Relaxed surfaces of Ta5Al3C (P63/mcm)

Miller indices refer to the conventional cell with roughly a = 7.8 Å, c = 5.4 Å. A slab's termination, or an adsorbate's site, needn't be the most stable one. Unless it was free, the lattice is the bulk crystal's, which may come from another functional.

A (10-10) slab with H added as an adsorbate (Al12C4HTa20), relaxed in r2SCAN with the first 24 atoms held:
37
Lattice="5.3148 0 0 0 7.7624 0 0 0 27.1162" pbc="T T F"
Al 3.986 1.509 6.121
Al 1.329 6.254 6.121
Ta 0 3.881 6.711
Ta 2.657 3.881 6.711
Ta 1.329 0.944 7.456
Ta 3.986 6.819 7.456
C 0 0 8.945
C 2.657 0 8.945
Ta 3.986 1.805 8.941
Al 1.329 3.183 8.941
Al 3.986 4.58 8.941
Ta 1.329 5.957 8.941
Ta 1.329 0.896 10.511
Ta 3.986 6.866 10.511
Ta 0 3.881 11.183
Ta 2.657 3.881 11.183
Al 3.986 1.588 11.693
Al 1.329 6.175 11.693
Al 1.329 2.294 12.923
Al 3.986 5.469 12.923
Ta 0 0 13.433
Ta 2.657 0 13.433
Ta 3.986 2.985 14.106
Ta 1.329 4.778 14.106
Ta 1.329 2.085 15.635
Al 3.986 0.67 15.709
C 2.664 3.875 15.658
C 5.308 3.875 15.658
Ta 3.986 5.682 15.669
Al 1.329 7.072 15.698
Ta 1.329 4.79 17.136
Ta 3.986 2.908 17.166
Ta 0.027 7.737 17.981
Ta 2.63 7.737 17.981
Al 1.329 2.395 18.438
Al 3.986 5.361 18.455
H 1.329 7.475 19.384

A (10-10) slab with H added as an adsorbate (Al12C4HTa20), relaxed in r2SCAN with the first 24 atoms held:
37
Lattice="5.3148 0 0 0 7.7624 0 0 0 27.1162" pbc="T T F"
Al 3.986 1.509 6.121
Al 1.329 6.254 6.121
Ta 0 3.881 6.711
Ta 2.657 3.881 6.711
Ta 1.329 0.944 7.456
Ta 3.986 6.819 7.456
C 0 0 8.945
C 2.657 0 8.945
Ta 3.986 1.805 8.941
Al 1.329 3.183 8.941
Al 3.986 4.58 8.941
Ta 1.329 5.957 8.941
Ta 1.329 0.896 10.511
Ta 3.986 6.866 10.511
Ta 0 3.881 11.183
Ta 2.657 3.881 11.183
Al 3.986 1.588 11.693
Al 1.329 6.175 11.693
Al 1.329 2.294 12.923
Al 3.986 5.469 12.923
Ta 0 0 13.433
Ta 2.657 0 13.433
Ta 3.986 2.985 14.106
Ta 1.329 4.778 14.106
Al 3.986 0.698 15.674
Ta 1.329 2.077 15.674
C 2.659 3.876 15.675
C 5.313 3.876 15.675
Ta 3.986 5.683 15.686
Al 1.329 7.063 15.656
Ta 3.986 2.914 17.167
Ta 1.329 4.821 17.163
Ta 0.002 7.744 17.888
Ta 2.656 7.743 17.888
Al 1.329 2.342 18.483
Al 3.986 5.374 18.479
H 1.329 6.374 18.582

A (10-10) slab with H added as an adsorbate (Al12C4HTa20), relaxed in r2SCAN with the first 24 atoms held:
37
Lattice="5.3148 0 0 0 7.7624 0 0 0 27.1162" pbc="T T F"
Al 3.986 1.509 6.121
Al 1.329 6.254 6.121
Ta 0 3.881 6.711
Ta 2.657 3.881 6.711
Ta 1.329 0.944 7.456
Ta 3.986 6.819 7.456
C 0 0 8.945
C 2.657 0 8.945
Ta 3.986 1.805 8.941
Al 1.329 3.183 8.941
Al 3.986 4.58 8.941
Ta 1.329 5.957 8.941
Ta 1.329 0.896 10.511
Ta 3.986 6.866 10.511
Ta 0 3.881 11.183
Ta 2.657 3.881 11.183
Al 3.986 1.588 11.693
Al 1.329 6.175 11.693
Al 1.329 2.294 12.923
Al 3.986 5.469 12.923
Ta 0 0 13.433
Ta 2.657 0 13.433
Ta 3.986 2.985 14.106
Ta 1.329 4.778 14.106
Ta 1.348 2.095 15.641
Ta 3.966 5.668 15.641
Al 3.992 0.683 15.703
C 0 3.881 15.654
C 2.657 3.881 15.654
Al 1.323 7.079 15.703
Ta 3.98 2.937 17.15
Ta 1.335 4.826 17.15
Ta 0 0 18.02
Ta 2.657 0 17.963
Al 1.331 2.398 18.444
Al 3.984 5.365 18.444
H 0 0 19.82

A (10-10) slab with S added as an adsorbate (Al12C4STa20), relaxed in r2SCAN with the first 24 atoms held:
37
Lattice="5.3148 0 0 0 7.7624 0 0 0 27.1162" pbc="T T F"
Al 3.986 1.509 6.121
Al 1.329 6.254 6.121
Ta 0 3.881 6.711
Ta 2.657 3.881 6.711
Ta 1.329 0.944 7.456
Ta 3.986 6.819 7.456
C 0 0 8.945
C 2.657 0 8.945
Ta 3.986 1.805 8.941
Al 1.329 3.183 8.941
Al 3.986 4.58 8.941
Ta 1.329 5.957 8.941
Ta 1.329 0.896 10.511
Ta 3.986 6.866 10.511
Ta 0 3.881 11.183
Ta 2.657 3.881 11.183
Al 3.986 1.588 11.693
Al 1.329 6.175 11.693
Al 1.329 2.294 12.923
Al 3.986 5.469 12.923
Ta 0 0 13.433
Ta 2.657 0 13.433
Ta 3.986 2.985 14.106
Ta 1.329 4.778 14.106
Ta 3.986 5.697 15.634
Al 3.985 0.707 15.683
Ta 1.328 2.062 15.718
C 0.007 3.89 15.654
C 2.652 3.892 15.654
Al 1.328 7.05 15.678
Ta 3.986 2.998 17.148
Ta 1.329 4.819 17.181
Ta 0.013 0.019 17.915
Ta 2.641 0.017 17.914
Al 3.987 5.419 18.431
Al 1.33 2.383 18.526
S 3.982 1.644 19.288

A (10-10) slab with S added as an adsorbate (Al12C4STa20), relaxed in r2SCAN with the first 24 atoms held:
37
Lattice="5.3148 0 0 0 7.7624 0 0 0 27.1162" pbc="T T F"
Al 3.986 1.509 6.121
Al 1.329 6.254 6.121
Ta 0 3.881 6.711
Ta 2.657 3.881 6.711
Ta 1.329 0.944 7.456
Ta 3.986 6.819 7.456
C 0 0 8.945
C 2.657 0 8.945
Ta 3.986 1.805 8.941
Al 1.329 3.183 8.941
Al 3.986 4.58 8.941
Ta 1.329 5.957 8.941
Ta 1.329 0.896 10.511
Ta 3.986 6.866 10.511
Ta 0 3.881 11.183
Ta 2.657 3.881 11.183
Al 3.986 1.588 11.693
Al 1.329 6.175 11.693
Al 1.329 2.294 12.923
Al 3.986 5.469 12.923
Ta 0 0 13.433
Ta 2.657 0 13.433
Ta 3.986 2.985 14.106
Ta 1.329 4.778 14.106
Ta 3.986 5.693 15.647
Al 3.986 0.691 15.691
Ta 1.329 2.07 15.722
C 0.012 3.893 15.654
C 2.645 3.893 15.654
Al 1.329 7.083 15.684
Ta 3.986 2.968 17.109
Ta 1.329 4.863 17.152
Ta 0.011 0.036 17.96
Ta 2.647 0.036 17.96
Al 3.986 5.421 18.44
Al 1.329 2.535 18.52
S 1.329 0.74 19.949

A (10-10) slab with N added as an adsorbate (Al12C4NTa20), relaxed in RPBE with the first 24 atoms held:
37
Lattice="5.3711 0 0 0 7.8393 0 0 0 27.2382" pbc="T T F"
Al 4.028 1.524 6.119
Al 1.343 6.316 6.119
Ta 0 3.92 6.713
Ta 2.686 3.92 6.713
Ta 1.343 0.946 7.475
Ta 4.028 6.893 7.475
C 0 0 8.975
C 2.686 0 8.975
Ta 4.028 1.812 8.97
Al 1.343 3.217 8.966
Al 4.028 4.623 8.966
Ta 1.343 6.027 8.97
Ta 1.343 0.903 10.545
Ta 4.028 6.936 10.545
Ta 0 3.92 11.231
Ta 2.686 3.92 11.231
Al 4.028 1.603 11.749
Al 1.343 6.236 11.749
Al 1.343 2.317 12.989
Al 4.028 5.523 12.989
Ta 0 0 13.507
Ta 2.686 0 13.507
Ta 4.028 3.017 14.193
Ta 1.343 4.823 14.193
C 0.005 3.925 15.742
C 2.679 3.925 15.741
Ta 4.028 5.73 15.721
Al 4.028 0.692 15.8
Ta 1.343 2.119 15.757
Al 1.342 7.155 15.8
Ta 4.026 2.997 17.229
Ta 1.342 4.881 17.256
Ta 0.027 0.046 18.127
Ta 2.657 0.047 18.126
Al 4.026 5.465 18.53
Al 1.34 2.556 18.67
N 1.342 0.829 19.431

A (10-10) slab with N added as an adsorbate (Al12C4NTa20), relaxed in RPBE with the first 24 atoms held:
37
Lattice="5.3711 0 0 0 7.8393 0 0 0 27.2382" pbc="T T F"
Al 4.028 1.524 6.119
Al 1.343 6.316 6.119
Ta 0 3.92 6.713
Ta 2.686 3.92 6.713
Ta 1.343 0.946 7.475
Ta 4.028 6.893 7.475
C 0 0 8.975
C 2.686 0 8.975
Ta 4.028 1.812 8.97
Al 1.343 3.217 8.966
Al 4.028 4.623 8.966
Ta 1.343 6.027 8.97
Ta 1.343 0.903 10.545
Ta 4.028 6.936 10.545
Ta 0 3.92 11.231
Ta 2.686 3.92 11.231
Al 4.028 1.603 11.749
Al 1.343 6.236 11.749
Al 1.343 2.317 12.989
Al 4.028 5.523 12.989
Ta 0 0 13.507
Ta 2.686 0 13.507
Ta 4.028 3.017 14.193
Ta 1.343 4.823 14.193
C 5.366 3.928 15.735
Ta 4.04 5.72 15.714
Al 4.037 0.705 15.753
Ta 1.367 2.105 15.82
C 2.663 3.936 15.754
Al 1.406 7.13 15.797
Ta 3.997 3.015 17.283
Ta 1.301 4.849 17.279
Ta 0.014 0.019 18.04
Ta 2.714 0.294 18.082
Al 3.906 5.571 18.534
N 4.287 1.596 18.788
Al 0.965 2.463 18.775

A (10-10) slab with N added as an adsorbate (Al12C4NTa20), relaxed in RPBE with the first 24 atoms held:
37
Lattice="5.3711 0 0 0 7.8393 0 0 0 27.2382" pbc="T T F"
Al 4.028 1.524 6.119
Al 1.343 6.316 6.119
Ta 0 3.92 6.713
Ta 2.686 3.92 6.713
Ta 1.343 0.946 7.475
Ta 4.028 6.893 7.475
C 0 0 8.975
C 2.686 0 8.975
Ta 4.028 1.812 8.97
Al 1.343 3.217 8.966
Al 4.028 4.623 8.966
Ta 1.343 6.027 8.97
Ta 1.343 0.903 10.545
Ta 4.028 6.936 10.545
Ta 0 3.92 11.231
Ta 2.686 3.92 11.231
Al 4.028 1.603 11.749
Al 1.343 6.236 11.749
Al 1.343 2.317 12.989
Al 4.028 5.523 12.989
Ta 0 0 13.507
Ta 2.686 0 13.507
Ta 4.028 3.017 14.193
Ta 1.343 4.823 14.193
C 2.685 3.92 15.74
Al 4.01 0.712 15.78
Ta 1.352 2.101 15.759
C 0 3.919 15.761
Ta 4.02 5.739 15.758
Al 1.363 7.128 15.78
Ta 4.052 3.028 17.288
Ta 1.319 4.812 17.288
Ta 0.001 0.002 18.016
Ta 2.687 0.002 18.05
Al 1.247 2.405 18.718
N 5.37 3.921 18.718
Al 4.124 5.438 18.717

A (10-10) slab with H added as an adsorbate (Al24C8HTa40), relaxed in RPBE with the first 36 atoms held:
73
Lattice="5.3711 7.8393 0 -5.3711 7.8393 0 0 0 27.2382" pbc="T T F"
Al -4.028 6.315 6.119
Al 1.343 6.315 6.119
Al -1.343 9.363 6.119
Al 4.028 9.363 6.119
Ta -2.686 3.92 6.712
Ta 0 3.92 6.712
Ta 2.686 3.92 6.712
Ta 0 11.759 6.712
Ta -1.343 6.893 7.475
Ta 4.028 6.893 7.475
Ta -4.028 8.785 7.475
Ta 1.343 8.785 7.475
C 0 0 8.976
Al 1.343 3.217 8.965
Al -1.343 4.623 8.965
Ta -4.028 6.027 8.97
Ta 1.343 6.027 8.97
C -2.686 7.839 8.976
C 0 7.839 8.976
C 2.686 7.839 8.976
Ta -1.343 9.651 8.97
Ta 4.028 9.651 8.97
Al 1.343 11.056 8.965
Al -1.343 12.462 8.965
Ta -1.343 6.936 10.545
Ta 4.028 6.936 10.545
Ta -4.028 8.742 10.545
Ta 1.343 8.742 10.545
Ta -2.686 3.92 11.231
Ta 0 3.92 11.231
Ta 2.686 3.92 11.231
Ta 0 11.759 11.231
Al -4.028 6.236 11.75
Al 1.343 6.236 11.75
Al -1.343 9.442 11.75
Al 4.028 9.442 11.75
Al 1.343 2.318 12.987
Al -1.341 5.521 12.992
Al 1.343 10.158 12.998
Al -1.345 13.36 12.992
Ta -0.003 0.002 13.501
Ta -2.683 7.842 13.501
Ta 0.002 7.838 13.506
Ta 2.684 7.838 13.506
Ta -1.34 3.01 14.195
Ta 1.343 4.827 14.195
Ta -1.346 10.85 14.195
Ta 1.343 12.665 14.203
Al -4.028 7.142 15.747
Ta 1.343 2.091 15.758
C -2.683 3.924 15.783
C -0.002 3.907 15.756
Ta -1.351 5.728 15.773
Al 1.343 7.137 15.782
Al -1.33 8.537 15.769
Al 4.016 8.537 15.769
Ta 1.343 9.964 15.793
C -2.683 11.746 15.756
C -0.002 11.764 15.783
Ta -1.334 13.568 15.773
Ta 1.343 4.829 17.249
Ta -1.338 2.956 17.271
Ta -1.348 10.796 17.271
Ta 1.343 12.742 17.278
Ta -2.675 7.799 18
Ta 0.013 7.895 18.036
Ta 2.672 7.895 18.036
Ta -0.011 15.639 18
Al 1.343 2.344 18.607
Al -1.222 5.448 18.603
Al 1.343 10.286 18.645
Al -1.464 13.287 18.603
H -4.028 6.458 18.744

A (10-10) slab with H added as an adsorbate (Al24C8HTa40), relaxed in RPBE with the first 36 atoms held:
73
Lattice="5.3711 7.8393 0 -5.3711 7.8393 0 0 0 27.2382" pbc="T T F"
Al -4.028 6.315 6.119
Al 1.343 6.315 6.119
Al -1.343 9.363 6.119
Al 4.028 9.363 6.119
Ta -2.686 3.92 6.712
Ta 0 3.92 6.712
Ta 2.686 3.92 6.712
Ta 0 11.759 6.712
Ta -1.343 6.893 7.475
Ta 4.028 6.893 7.475
Ta -4.028 8.785 7.475
Ta 1.343 8.785 7.475
C 0 0 8.976
Al 1.343 3.217 8.965
Al -1.343 4.623 8.965
Ta -4.028 6.027 8.97
Ta 1.343 6.027 8.97
C -2.686 7.839 8.976
C 0 7.839 8.976
C 2.686 7.839 8.976
Ta -1.343 9.651 8.97
Ta 4.028 9.651 8.97
Al 1.343 11.056 8.965
Al -1.343 12.462 8.965
Ta -1.343 6.936 10.545
Ta 4.028 6.936 10.545
Ta -4.028 8.742 10.545
Ta 1.343 8.742 10.545
Ta -2.686 3.92 11.231
Ta 0 3.92 11.231
Ta 2.686 3.92 11.231
Ta 0 11.759 11.231
Al -4.028 6.236 11.75
Al 1.343 6.236 11.75
Al -1.343 9.442 11.75
Al 4.028 9.442 11.75
Al 1.343 2.315 12.983
Al -1.341 5.521 12.992
Al 1.343 10.161 12.989
Al -1.343 13.36 12.992
Ta -2.686 7.836 13.521
Ta 0.001 7.843 13.508
Ta 2.685 7.844 13.507
Ta 0.001 15.675 13.52
Ta -1.348 2.997 14.197
Ta 1.347 4.831 14.192
Ta -1.333 10.837 14.198
Ta 1.345 12.682 14.192
Ta 1.344 2.119 15.734
C 0 3.922 15.752
C 2.687 3.923 15.754
Ta -1.34 5.725 15.77
Al -4.029 7.142 15.802
Al 1.346 7.146 15.776
Al -1.331 8.521 15.796
Al 4.021 8.521 15.795
Ta 1.344 9.946 15.762
C -0.005 11.747 15.759
C 2.692 11.747 15.759
Ta -1.34 13.566 15.772
Ta 1.341 12.66 17.239
Ta -1.316 2.951 17.266
Ta 1.341 4.872 17.261
Ta -1.373 10.791 17.266
Ta 0.004 7.804 18.046
Ta 2.688 7.807 18.046
Ta -5.345 7.824 18.093
Ta -2.709 7.825 18.091
Al 1.341 2.433 18.576
Al -1.317 5.418 18.608
Al 1.343 10.207 18.606
Al -1.371 13.258 18.609
H -4.026 7.542 19.504

A (10-10) slab with S added as an adsorbate (Al24C8STa40), relaxed in RPBE with the first 36 atoms held:
73
Lattice="5.3711 7.8393 0 -5.3711 7.8393 0 0 0 27.2382" pbc="T T F"
Al -4.028 6.315 6.119
Al 1.343 6.315 6.119
Al -1.343 9.363 6.119
Al 4.028 9.363 6.119
Ta -2.686 3.92 6.712
Ta 0 3.92 6.712
Ta 2.686 3.92 6.712
Ta 0 11.759 6.712
Ta -1.343 6.893 7.475
Ta 4.028 6.893 7.475
Ta -4.028 8.785 7.475
Ta 1.343 8.785 7.475
C 0 0 8.976
Al 1.343 3.217 8.965
Al -1.343 4.623 8.965
Ta -4.028 6.027 8.97
Ta 1.343 6.027 8.97
C -2.686 7.839 8.976
C 0 7.839 8.976
C 2.686 7.839 8.976
Ta -1.343 9.651 8.97
Ta 4.028 9.651 8.97
Al 1.343 11.056 8.965
Al -1.343 12.462 8.965
Ta -1.343 6.936 10.545
Ta 4.028 6.936 10.545
Ta -4.028 8.742 10.545
Ta 1.343 8.742 10.545
Ta -2.686 3.92 11.231
Ta 0 3.92 11.231
Ta 2.686 3.92 11.231
Ta 0 11.759 11.231
Al -4.028 6.236 11.75
Al 1.343 6.236 11.75
Al -1.343 9.442 11.75
Al 4.028 9.442 11.75
Al 1.343 2.317 12.993
Al -1.343 5.522 12.987
Al 1.343 10.156 12.993
Al -1.343 13.364 12.987
Ta -0.001 0.002 13.507
Ta -2.685 7.839 13.516
Ta 0 7.839 13.516
Ta 2.686 7.841 13.507
Ta -1.343 3.01 14.19
Ta 1.333 4.827 14.195
Ta -1.343 10.856 14.191
Ta 1.353 12.666 14.195
Ta -1.343 5.741 15.749
Ta 1.368 2.105 15.782
C 0.007 3.921 15.757
C 2.685 3.933 15.753
Al -4.047 7.135 15.776
Al 1.361 7.135 15.776
Al -1.343 8.545 15.786
Al 4.028 8.548 15.779
Ta 1.317 9.944 15.782
C 0 11.773 15.753
C 2.679 11.76 15.757
Ta -1.343 13.574 15.754
Ta -1.343 3.01 17.235
Ta 1.357 4.869 17.28
Ta -1.343 10.84 17.28
Ta 1.328 12.708 17.28
Ta 2.7 7.805 18.037
Ta -2.714 7.87 18.034
Ta 0.028 7.87 18.034
Ta -0.015 15.644 18.037
Al 1.226 2.403 18.613
Al -1.343 5.477 18.559
Al 1.46 10.243 18.613
Al -1.343 13.262 18.624
S -1.343 9.457 19.446

A (10-10) slab with S added as an adsorbate (Al24C8STa40), relaxed in RPBE with the first 36 atoms held:
73
Lattice="5.3711 7.8393 0 -5.3711 7.8393 0 0 0 27.2382" pbc="T T F"
Al -4.028 6.315 6.119
Al 1.343 6.315 6.119
Al -1.343 9.363 6.119
Al 4.028 9.363 6.119
Ta -2.686 3.92 6.712
Ta 0 3.92 6.712
Ta 2.686 3.92 6.712
Ta 0 11.759 6.712
Ta -1.343 6.893 7.475
Ta 4.028 6.893 7.475
Ta -4.028 8.785 7.475
Ta 1.343 8.785 7.475
C 0 0 8.976
Al 1.343 3.217 8.965
Al -1.343 4.623 8.965
Ta -4.028 6.027 8.97
Ta 1.343 6.027 8.97
C -2.686 7.839 8.976
C 0 7.839 8.976
C 2.686 7.839 8.976
Ta -1.343 9.651 8.97
Ta 4.028 9.651 8.97
Al 1.343 11.056 8.965
Al -1.343 12.462 8.965
Ta -1.343 6.936 10.545
Ta 4.028 6.936 10.545
Ta -4.028 8.742 10.545
Ta 1.343 8.742 10.545
Ta -2.686 3.92 11.231
Ta 0 3.92 11.231
Ta 2.686 3.92 11.231
Ta 0 11.759 11.231
Al -4.028 6.236 11.75
Al 1.343 6.236 11.75
Al -1.343 9.442 11.75
Al 4.028 9.442 11.75
Al 1.343 2.316 13.003
Al -1.344 5.522 12.988
Al 1.343 10.162 12.987
Al -1.341 13.361 12.988
Ta -2.685 7.838 13.521
Ta -0.002 7.844 13.497
Ta 2.688 7.844 13.497
Ta 5.371 7.838 13.521
Ta -1.345 3.002 14.191
Ta 1.343 4.829 14.193
Ta -1.341 10.842 14.191
Ta 1.343 12.682 14.194
C 0.008 11.767 15.744
C 2.678 11.767 15.744
Ta 1.343 2.106 15.825
C 0.005 3.919 15.763
C 2.681 3.919 15.763
Ta -1.324 5.73 15.76
Al -4.028 7.149 15.805
Al 1.343 7.149 15.75
Al -1.335 8.532 15.781
Al 4.021 8.532 15.781
Ta 1.343 9.944 15.764
Ta -1.362 13.569 15.76
Ta -1.383 2.981 17.239
Ta -1.302 10.821 17.239
Ta 1.343 4.909 17.258
Ta 1.343 12.703 17.257
Ta 0.018 7.841 18.017
Ta 2.667 7.841 18.017
Ta -0.009 0.021 18.084
Ta -2.677 7.86 18.084
Al 1.343 2.56 18.633
Al -1.335 5.452 18.597
Al 1.343 10.242 18.629
Al -1.351 13.291 18.597
S -4.028 8.591 20.074
